Relaxed structures: Fm-3m LaBi(100) on P63mc CdS(10-10)

6 cells of LaBi(100) on 5 of CdS(10-10), with [001] along [0001]; the film is strained by +4.3% and +2.0% in the plane and −0.8% along its normal. The learned potential PET-MAD placed the film on the substrate, for up to three pairs of terminations. DFT then relaxed up to 6 Å on each side of the interface, with the rest of the substrate held and the rest of the film rigid, and the same atoms of each slab alone.

The interface (24 Bi, 60 Cd, 24 La and 60 S atoms), relaxed in r2SCAN+rVV10:
168
Lattice="0 6.7608 0 -20.7462 0 0 0 0 44.8" pbc="T T F"
S -18.672 4.019 6.549
S -14.522 4.019 6.549
S -10.373 4.019 6.549
S -6.224 4.019 6.549
S -2.075 4.019 6.549
Cd -18.668 6.305 7.301
Cd -14.519 6.305 7.301
Cd -10.37 6.305 7.301
Cd -6.221 6.305 7.301
Cd -2.071 6.305 7.301
Cd -16.597 3.365 7.79
Cd -12.447 3.365 7.79
Cd -8.298 3.365 7.79
Cd -4.149 3.365 7.79
Cd 0 3.365 7.79
S -16.595 0.775 7.938
S -12.446 0.775 7.938
S -8.297 0.775 7.938
S -4.147 0.775 7.938
S 0.002 0.775 7.938
S -16.597 4.176 10.255
S -12.448 4.176 10.255
S -8.298 4.176 10.255
S -4.149 4.176 10.255
S 0 4.176 10.255
Cd -16.597 6.713 10.358
Cd -12.448 6.713 10.358
Cd -8.298 6.713 10.358
Cd -4.149 6.713 10.358
Cd 0 6.713 10.358
S -18.672 0.842 11.482
S -14.522 0.842 11.482
S -10.373 0.842 11.482
S -6.224 0.842 11.482
S -2.075 0.842 11.482
Cd -18.672 3.383 11.482
Cd -14.522 3.383 11.482
Cd -10.373 3.383 11.482
Cd -6.224 3.383 11.482
Cd -2.075 3.383 11.482
Cd -18.672 0.003 13.877
Cd -14.522 0.003 13.877
Cd -10.373 0.003 13.877
Cd -6.224 0.003 13.877
Cd -2.075 0.003 13.877
S -18.672 4.223 13.877
S -14.522 4.223 13.877
S -10.373 4.223 13.877
S -6.224 4.223 13.877
S -2.075 4.223 13.877
S -16.597 0.842 15.075
S -12.448 0.842 15.075
S -8.299 0.842 15.075
S -4.149 0.842 15.075
S 0 0.842 15.075
Cd -16.597 3.383 15.075
Cd -12.448 3.383 15.075
Cd -8.299 3.383 15.075
Cd -4.149 3.383 15.075
Cd 0 3.383 15.075
Cd -16.597 0.003 17.47
Cd -12.448 0.003 17.47
Cd -8.299 0.003 17.47
Cd -4.149 0.003 17.47
Cd 0 0.003 17.47
S -16.597 4.223 17.47
S -12.448 4.223 17.47
S -8.299 4.223 17.47
S -4.149 4.223 17.47
S 0 4.223 17.47
S -18.672 0.842 18.668
S -14.522 0.842 18.668
S -10.373 0.842 18.668
S -6.224 0.842 18.668
S -2.075 0.842 18.668
Cd -18.672 3.383 18.668
Cd -14.522 3.383 18.668
Cd -10.373 3.383 18.668
Cd -6.224 3.383 18.668
Cd -2.075 3.383 18.668
Cd -18.672 0.003 21.064
Cd -14.522 0.003 21.064
Cd -10.373 0.003 21.064
Cd -6.224 0.003 21.064
Cd -2.075 0.003 21.064
S -18.672 4.223 21.064
S -14.522 4.223 21.064
S -10.373 4.223 21.064
S -6.224 4.223 21.064
S -2.075 4.223 21.064
S -16.604 0.846 22.221
S -12.441 0.845 22.221
S -8.287 0.909 22.241
S -0.012 0.907 22.242
Cd -4.149 3.279 22.236
Cd -16.595 3.374 22.224
Cd -12.45 3.373 22.224
S -4.149 0.719 22.318
Cd -20.743 3.45 22.273
Cd -8.302 3.452 22.275
Cd -16.697 0.036 24.613
Cd -12.35 0.032 24.612
S -16.503 4.236 24.58
S -12.544 4.232 24.58
S -8.184 4.442 24.646
S -0.119 4.438 24.643
Cd -4.154 6.359 24.622
Cd -8.248 0.283 24.673
Cd -0.055 0.278 24.673
S -4.152 3.819 24.722
S -18.684 1.234 25.73
S -10.366 1.233 25.732
S -14.523 0.491 25.782
Cd -14.524 3.093 25.79
Cd -18.694 3.883 25.786
Cd -10.354 3.882 25.79
Cd -1.956 3.177 25.949
S -6.08 0.531 26.015
S -2.225 0.524 26.013
Cd -6.347 3.185 25.955
La -4.158 1.753 28.296
La -7.484 5.648 28.311
La -0.837 5.645 28.314
La -14.533 5.713 28.326
La -18.015 1.907 28.445
La -11.051 1.906 28.444
Bi -18.041 5.256 28.362
Bi -11.024 5.256 28.362
Bi -7.65 2.359 28.526
Bi -0.669 2.358 28.527
Bi -4.161 5.1 28.472
Bi -14.535 2.449 28.612
Bi -18.015 2.007 31.72
Bi -11.051 2.007 31.719
Bi -4.16 1.986 31.664
La -14.532 2.098 31.728
La -7.582 2.095 31.702
La -0.737 2.094 31.702
La -18.016 5.411 31.653
La -11.05 5.411 31.653
La -4.159 5.396 31.681
Bi -14.532 5.525 31.671
Bi -7.609 5.504 31.659
Bi -0.711 5.504 31.66
Bi -14.538 2.063 34.934
Bi -7.622 2.063 34.934
Bi -0.707 2.063 34.934
Bi -17.996 5.443 34.934
Bi -11.08 5.443 34.934
Bi -4.165 5.443 34.934
La -17.987 2.063 35.013
La -11.072 2.063 35.013
La -4.157 2.063 35.013
La -14.53 5.443 35.013
La -7.614 5.443 35.013
La -0.699 5.443 35.013
La -14.537 2.067 38.114
La -7.622 2.067 38.114
La -0.707 2.067 38.114
La -17.995 5.447 38.114
La -11.08 5.447 38.114
La -4.164 5.447 38.114
Bi -17.991 2.065 38.272
Bi -11.075 2.065 38.272
Bi -4.16 2.065 38.272
Bi -14.533 5.446 38.272
Bi -7.617 5.446 38.272
Bi -0.702 5.446 38.272

The strained slab of Fm-3m LaBi(100) alone (24 Bi and 24 La atoms), relaxed in r2SCAN+rVV10:
48
Lattice="0 6.7608 0 -20.7462 0 0 0 0 23.04" pbc="T T F"
Bi -14.535 2.062 6.553
Bi -7.62 2.062 6.553
Bi -0.705 2.062 6.553
Bi -17.993 5.442 6.553
Bi -11.078 5.442 6.553
Bi -4.162 5.442 6.553
La -17.993 2.062 6.717
La -11.078 2.062 6.717
La -4.162 2.062 6.717
La -14.536 5.442 6.717
La -7.62 5.442 6.717
La -0.705 5.442 6.717
Bi -17.992 2.059 9.926
La -14.534 2.059 9.858
Bi -11.077 2.059 9.926
La -7.619 2.059 9.858
Bi -4.161 2.059 9.926
La -0.704 2.059 9.858
La -17.992 5.439 9.858
Bi -14.534 5.439 9.926
La -11.076 5.439 9.858
Bi -7.619 5.439 9.926
La -4.161 5.439 9.858
Bi -0.704 5.439 9.926
Bi -14.537 2.054 13.145
Bi -7.622 2.054 13.145
Bi -0.706 2.054 13.145
Bi -17.995 5.434 13.145
Bi -11.079 5.434 13.145
Bi -4.164 5.434 13.145
La -17.987 2.054 13.224
La -11.071 2.054 13.224
La -4.156 2.054 13.224
La -14.529 5.434 13.224
La -7.614 5.434 13.224
La -0.698 5.434 13.224
La -14.537 2.058 16.325
La -7.621 2.058 16.325
La -0.706 2.058 16.325
La -17.994 5.438 16.325
La -11.079 5.438 16.325
La -4.164 5.438 16.325
Bi -17.99 2.056 16.483
Bi -11.074 2.056 16.483
Bi -4.159 2.056 16.483
Bi -14.532 5.437 16.483
Bi -7.617 5.437 16.483
Bi -0.701 5.437 16.483
